Relaxed crystal structures

Li2FeSiO4 (P2/c), relaxed in r2SCAN+U:
{"group": "P2/c", "cell": {"a": 4.969, "b": 6.032, "c": 4.787, "beta": 108}, "sites": [["Si", "2e", 0, 0.1182, 0.25], ["Fe", "2e", 0, 0.6144, 0.25], ["Li", "2f", 0.5, 0.3279, 0.25], ["Li", "2f", 0.5, 0.8696, 0.25], ["O", "4g", 0.208, 0.0951, 0.002], ["O", "4g", 0.224, 0.3273, 0.462]]}

Li5Fe3Si2O10 (P1), relaxed in r2SCAN+U:
{"group": "P1", "cell": {"a": 5.121, "b": 7.525, "c": 5.783, "alpha": 110.39, "beta": 108.3, "gamma": 109.07}, "sites": [["Fe", "1a", 0, 0, 0], ["Fe", "1a", 0.2077, 0.4003, 0.0048], ["Fe", "1a", 0.7892, 0.5957, -0.0043], ["Si", "1a", 0.597, 0.1942, -0.005], ["Si", "1a", 0.4018, 0.8026, 0.0019], ["Li", "1a", -0.0046, 0.0069, 0.5084], ["Li", "1a", 0.1801, 0.4066, 0.506], ["Li", "1a", 0.4159, 0.8093, 0.5069], ["Li", "1a", 0.5783, 0.1841, 0.4895], ["Li", "1a", 0.8085, 0.5888, 0.4897], ["O", "1a", 0.7423, 0.079, 0.2091], ["O", "1a", 0.2558, 0.9182, 0.7901], ["O", "1a", 0.4365, 0.2892, 0.2165], ["O", "1a", 0.7711, 0.1112, 0.7829], ["O", "1a", 0.2189, 0.8773, 0.2117], ["O", "1a", 0.5596, 0.7021, 0.7783], ["O", "1a", 0.943, 0.4575, 0.2136], ["O", "1a", 0.4189, 0.2819, 0.7646], ["O", "1a", 0.6042, 0.7249, 0.2325], ["O", "1a", 0.0472, 0.5434, 0.7869]]}

Li2FeSiO4 (P2/c), relaxed in r2SCAN+U:
{"group": "P2/c", "cell": {"a": 5.075, "b": 5.728, "c": 4.83, "beta": 110.59}, "sites": [["Si", "2e", 0, 0.1234, 0.25], ["Li", "2e", 0, 0.6211, 0.25], ["Fe", "2f", 0.5, 0.3813, 0.25], ["Li", "2f", 0.5, 0.8774, 0.25], ["O", "4g", 0.2022, 0.1025, 0.0101], ["O", "4g", 0.2333, 0.3406, 0.4661]]}

Li2FeSiO4 (P-42c), relaxed in r2SCAN+U:
{"group": "P-42c", "cell": {"a": 5.43, "c": 5.479}, "sites": [["Fe", "2e", 0, 0, 0], ["Si", "2b", 0.5, 0, 0.25], ["Li", "4i", 0.2525, 0.5, 0.25], ["O", "8n", 0.6755, 0.1724, 0.4233]]}

Li5Fe3Si2O10 (P1), relaxed in r2SCAN+U:
{"group": "P1", "cell": {"a": 5.069, "b": 5.145, "c": 7.514, "alpha": 82.1, "beta": 70.49, "gamma": 68.51}, "sites": [["Li", "1a", 0, 0, 0], ["Li", "1a", 0.091, 0.4787, 0.8028], ["Li", "1a", 0.1838, 0.97, 0.6057], ["Li", "1a", 0.3858, 0.9718, 0.2096], ["Li", "1a", 0.7812, 0.9845, 0.41], ["Fe", "1a", 0.281, 0.4756, 0.4076], ["Fe", "1a", 0.5911, 0.9771, 0.806], ["Fe", "1a", 0.8962, 0.4855, 0.2038], ["Si", "1a", 0.4889, 0.48, 0.0028], ["Si", "1a", 0.6871, 0.4768, 0.6074], ["O", "1a", 0.1664, 0.7102, 0.1684], ["O", "1a", 0.2685, 0.2686, 0.0144], ["O", "1a", 0.3808, 0.6857, 0.8009], ["O", "1a", 0.4769, 0.263, 0.6096], ["O", "1a", 0.5519, 0.7023, 0.4282], ["O", "1a", 0.6339, 0.2618, 0.18], ["O", "1a", 0.699, 0.694, 0.0086], ["O", "1a", 0.7987, 0.2702, 0.811], ["O", "1a", 0.9066, 0.6838, 0.601], ["O", "1a", 0.9969, 0.2466, 0.4322]]}

Li5Fe3Si2O10 (C2), relaxed in r2SCAN+U:
{"group": "C2", "cell": {"a": 5.065, "b": 14.079, "c": 5.167, "beta": 112.25}, "sites": [["Fe", "2b", 0, 0.502, 0.5], ["Fe", "2b", 0, 0.2957, 0.5], ["Fe", "2a", 0, 0.1991, 0], ["Si", "2a", 0, 0.4014, 0], ["Si", "2a", 0, 0.602, 0], ["Li", "2a", 0, -0.0056, 0], ["Li", "2b", 0, 0.0919, 0.5], ["Li", "2a", 0, 0.8058, 0], ["Li", "2b", 0, 0.7055, 0.5], ["Li", "2b", 0, 0.9014, 0.5], ["O", "4c", 0.2144, 0.5012, 0.2082], ["O", "4c", 0.228, 0.3119, 0.2265], ["O", "4c", 0.2448, 0.6863, 0.225], ["O", "4c", 0.2917, 0.1049, 0.2135], ["O", "4c", 0.2903, 0.8993, 0.2104]]}

Li5Fe3Si2O10 (P-1), relaxed in r2SCAN+U:
{"group": "P-1", "cell": {"a": 5.009, "b": 5.146, "c": 7.578, "alpha": 71.14, "beta": 82.3, "gamma": 69.05}, "sites": [["Li", "1a", 0, 0, 0], ["Li", "2i", 0.4897, 0.093, 0.7908], ["Li", "2i", 0.4906, 0.3161, 0.4006], ["Fe", "1e", 0.5, 0.5, 0], ["Fe", "2i", 0.003, 0.1939, 0.6031], ["Si", "2i", 0.0063, 0.5973, 0.7985], ["O", "2i", 0.2126, 0.6197, 0.1938], ["O", "2i", 0.2192, 0.2953, 0.9986], ["O", "2i", 0.2199, 0.1022, 0.3643], ["O", "2i", 0.2245, 0.806, 0.8072], ["O", "2i", 0.2355, 0.4554, 0.6318]]}

Li2FeSiO4 (P21/m), relaxed in r2SCAN+U:
{"group": "P2_1/m", "cell": {"a": 5.881, "b": 5.729, "c": 4.891, "beta": 94.31}, "sites": [["Fe", "2a", 0, 0, 0], ["Si", "2e", 0.7923, 0.25, 0.4005], ["Li", "2e", 0.3085, 0.25, 0.5217], ["Li", "2e", 0.5319, 0.25, -0.0575], ["O", "2e", 0.0533, 0.25, 0.288], ["O", "2e", 0.8094, 0.25, 0.7337], ["O", "4f", 0.6716, 0.0205, 0.2536]]}

Li2FeSiO4 (P21/m), relaxed in r2SCAN+U:
{"group": "P2_1/m", "cell": {"a": 5.192, "b": 5.954, "c": 4.975, "beta": 81.58}, "sites": [["Li", "2a", 0, 0, 0], ["Si", "2e", 0.8161, 0.25, 0.3748], ["Li", "2e", 0.2452, 0.25, 0.5584], ["Fe", "2e", 0.4861, 0.25, -0.0205], ["O", "2e", 0.1194, 0.25, 0.2184], ["O", "2e", 0.8184, 0.25, 0.699], ["O", "4f", 0.6782, 0.0312, 0.2517]]}

Li5Fe2Si2O9 (P-1), relaxed in r2SCAN+U:
{"group": "P-1", "cell": {"a": 4.79, "b": 4.934, "c": 6.453, "alpha": 82.87, "beta": 74.96, "gamma": 81.79}, "sites": [["Li", "1a", 0, 0, 0], ["Li", "2i", 0.3448, 0.6614, 0.6725], ["Li", "2i", 0.4559, 0.8965, 0.2129], ["Fe", "2i", 0.1143, 0.1941, 0.5528], ["Si", "2i", 0.2251, 0.4471, 0.1072], ["O", "1f", 0.5, 0, 0.5], ["O", "2i", 0.0726, 0.1477, 0.2545], ["O", "2i", 0.1303, 0.3565, 0.8641], ["O", "2i", 0.2574, 0.5526, 0.3528], ["O", "2i", 0.4167, 0.7293, 0.9554]]}

Li5Fe2Si2O9 (C2/m), relaxed in r2SCAN+U:
{"group": "C2/m", "cell": {"a": 4.841, "b": 8.596, "c": 6.828, "beta": 88.91}, "sites": [["Si", "4i", 0.3261, 0, 0.1593], ["Li", "8j", 0.3345, 0.3348, 0.1566], ["Li", "2c", 0, 0, 0.5], ["Fe", "4h", 0, 0.3224, 0.5], ["O", "2a", 0, 0, 0], ["O", "4g", 0, 0.3637, 0], ["O", "4i", 0.6201, 0, 0.3192], ["O", "8j", 0.1769, 0.151, 0.3122]]}

Li5Fe3Si2O10 (C2), relaxed in r2SCAN+U:
{"group": "C2", "cell": {"a": 4.825, "b": 14.807, "c": 5.051, "beta": 108.54}, "sites": [["Li", "2a", 0, 0, 0], ["Li", "2a", 0, 0.1932, 0], ["Li", "2a", 0, 0.5936, 0], ["Li", "2a", 0, 0.7931, 0], ["Li", "2b", 0, 0.8913, 0.5], ["Fe", "2a", 0, 0.3941, 0], ["Fe", "2b", 0, 0.0873, 0.5], ["Fe", "2b", 0, 0.4906, 0.5], ["Si", "2b", 0, 0.2906, 0.5], ["Si", "2b", 0, 0.6963, 0.5], ["O", "4c", 0.2113, 0.3734, 0.7258], ["O", "4c", 0.2213, 0.6106, 0.7173], ["O", "4c", 0.2375, 0.9985, 0.7531], ["O", "4c", 0.2476, 0.2811, 0.2983], ["O", "4c", 0.2484, 0.7017, 0.2949]]}

Li5Fe2Si2O9 (P-1), relaxed in r2SCAN+U:
{"group": "P-1", "cell": {"a": 4.995, "b": 4.834, "c": 6.344, "alpha": 75.22, "beta": 83.14, "gamma": 83.06}, "sites": [["Li", "2i", 0.0879, 0.07, 0.2831], ["Li", "2i", 0.8008, 0.3985, 0.9366], ["Li", "1g", 0, 0.5, 0.5], ["Fe", "2i", 0.3316, 0.1544, 0.8623], ["Si", "2i", 0.5566, 0.2802, 0.386], ["O", "1a", 0, 0, 0], ["O", "2i", 0.2741, 0.081, 0.5471], ["O", "2i", 0.4448, 0.2279, 0.1453], ["O", "2i", 0.636, 0.3702, 0.6414], ["O", "2i", 0.8439, 0.4314, 0.2456]]}

Li5Fe3Si2O10 (P-1), relaxed in r2SCAN+U:
{"group": "P-1", "cell": {"a": 5.013, "b": 4.831, "c": 7.65, "alpha": 108.81, "beta": 103.38, "gamma": 98.34}, "sites": [["Fe", "1a", 0, 0, 0], ["Fe", "2i", 0.4786, 0.7884, 0.1063], ["Si", "2i", 0.0028, 0.2054, 0.4061], ["Li", "2i", 0.0003, 0.603, 0.2056], ["Li", "2i", 0.4884, 0.4039, 0.3086], ["Li", "1f", 0.5, 0, 0.5], ["O", "2i", 0.2489, 0.3981, 0.0541], ["O", "2i", 0.7659, 0.1876, 0.1795], ["O", "2i", 0.2176, 0.0293, 0.2705], ["O", "2i", 0.7903, 0.8473, 0.3809], ["O", "2i", 0.2037, 0.5753, 0.4615]]}

Li3FeSiO5 (P1), relaxed in r2SCAN+U:
{"group": "P1", "cell": {"a": 4.982, "b": 4.819, "c": 7.504, "alpha": 108.96, "beta": 103.32, "gamma": 98.59}, "sites": [["Fe", "1a", 0, 0, 0.995], ["Fe", "1a", 0.4938, 0.7621, 0.0887], ["Li", "1a", 0.4902, 0.1958, 0.8777], ["Si", "1a", 0.0094, 0.1868, 0.404], ["Si", "1a", 1.0074, 0.7776, 0.5962], ["Li", "1a", 0.0021, 0.5853, 0.197], ["Li", "1a", -0.0118, 0.3819, 0.7955], ["Li", "1a", 0.5002, 0.3886, 0.3037], ["Li", "1a", 0.5165, 0.5803, 0.6927], ["Li", "1a", 0.5082, -0.0146, 0.502], ["O", "1a", 0.2548, 0.3955, 0.0523], ["O", "1a", 0.7422, 0.5917, 0.9484], ["O", "1a", 0.7745, 0.1718, 0.1767], ["O", "1a", 0.2409, 0.797, 0.8331], ["O", "1a", 0.2319, 0.009, 0.26], ["O", "1a", 0.7889, 0.9541, 0.7266], ["O", "1a", 0.7878, 0.8246, 0.3679], ["O", "1a", 0.2129, 0.1312, 0.6148], ["O", "1a", 0.2119, 0.5591, 0.4618], ["O", "1a", 0.8017, 0.4073, 0.5385]]}

Li3FeSiO5 (P1), relaxed in PBE+U:
{"group": "P1", "cell": {"a": 5.068, "b": 4.873, "c": 7.591, "alpha": 108.72, "beta": 103.78, "gamma": 98.76}, "sites": [["Fe", "1a", 0, 0, 0.995], ["Fe", "1a", 0.4955, 0.7568, 0.0834], ["Li", "1a", 0.4859, 0.195, 0.8781], ["Si", "1a", 0.0048, 0.1874, 0.4024], ["Si", "1a", 0.0043, 0.7777, 0.5948], ["Li", "1a", 0.0027, 0.5883, 0.1974], ["Li", "1a", 0.9856, 0.3806, 0.7932], ["Li", "1a", 0.4977, 0.384, 0.3007], ["Li", "1a", 0.5149, 0.5824, 0.6903], ["Li", "1a", 0.5027, 0.9836, 0.4988], ["O", "1a", 0.2521, 0.3981, 0.0519], ["O", "1a", 0.7395, 0.5913, 0.9465], ["O", "1a", 0.7698, 0.1711, 0.1744], ["O", "1a", 0.2392, 0.7989, 0.8329], ["O", "1a", 0.2244, 0.0134, 0.2608], ["O", "1a", 0.7886, 0.9526, 0.7252], ["O", "1a", 0.7834, 0.8262, 0.3668], ["O", "1a", 0.2096, 0.1308, 0.6139], ["O", "1a", 0.2071, 0.5606, 0.4619], ["O", "1a", 0.7989, 0.4077, 0.5367]]}

Li3FeSiO5 (C2), relaxed in PBE+U:
{"group": "C2", "cell": {"a": 4.872, "b": 14.51, "c": 5.063, "beta": 109.51}, "sites": [["Li", "2a", 0, 1.0075, 0], ["Li", "2a", 0, 0.1957, 0], ["Li", "2a", 0, 0.5997, 0], ["Li", "2a", 0, 0.7976, 0], ["Li", "2b", 0, 0.8948, 0.5], ["Li", "2b", 0, 0.495, 0.5], ["Fe", "2a", 0, 0.4074, 0], ["Fe", "2b", 0, 0.086, 0.5], ["Si", "2b", 0, 0.2969, 0.5], ["Si", "2b", 0, 0.6952, 0.5], ["O", "4c", 0.2089, 0.3799, 0.7372], ["O", "4c", 0.2278, 0.6099, 0.7198], ["O", "4c", 0.2365, 0.9964, 0.762], ["O", "4c", 0.2436, 0.2869, 0.297], ["O", "4c", 0.243, 0.7034, 0.2931]]}

Li3FeSiO5 (C2), relaxed in r2SCAN+U:
{"group": "C2", "cell": {"a": 4.822, "b": 14.316, "c": 5.005, "beta": 109.67}, "sites": [["Li", "2a", 0, 0.006, 0], ["Li", "2a", 0, 0.1966, 0], ["Li", "2a", 0, 0.6008, 0], ["Li", "2a", 0, 0.7988, 0], ["Li", "2b", 0, 0.8975, 0.5], ["Li", "2b", 0, 0.4971, 0.5], ["Fe", "2a", 0, 0.4078, 0], ["Fe", "2b", 0, 0.0879, 0.5], ["Si", "2b", 0, 0.2993, 0.5], ["Si", "2b", 0, 0.6973, 0.5], ["O", "4c", 0.2116, 0.3825, 0.7369], ["O", "4c", 0.2281, 0.6119, 0.7203], ["O", "4c", 0.2382, 0.9981, 0.7613], ["O", "4c", 0.2429, 0.2896, 0.2949], ["O", "4c", 0.2439, 0.7057, 0.2939]]}
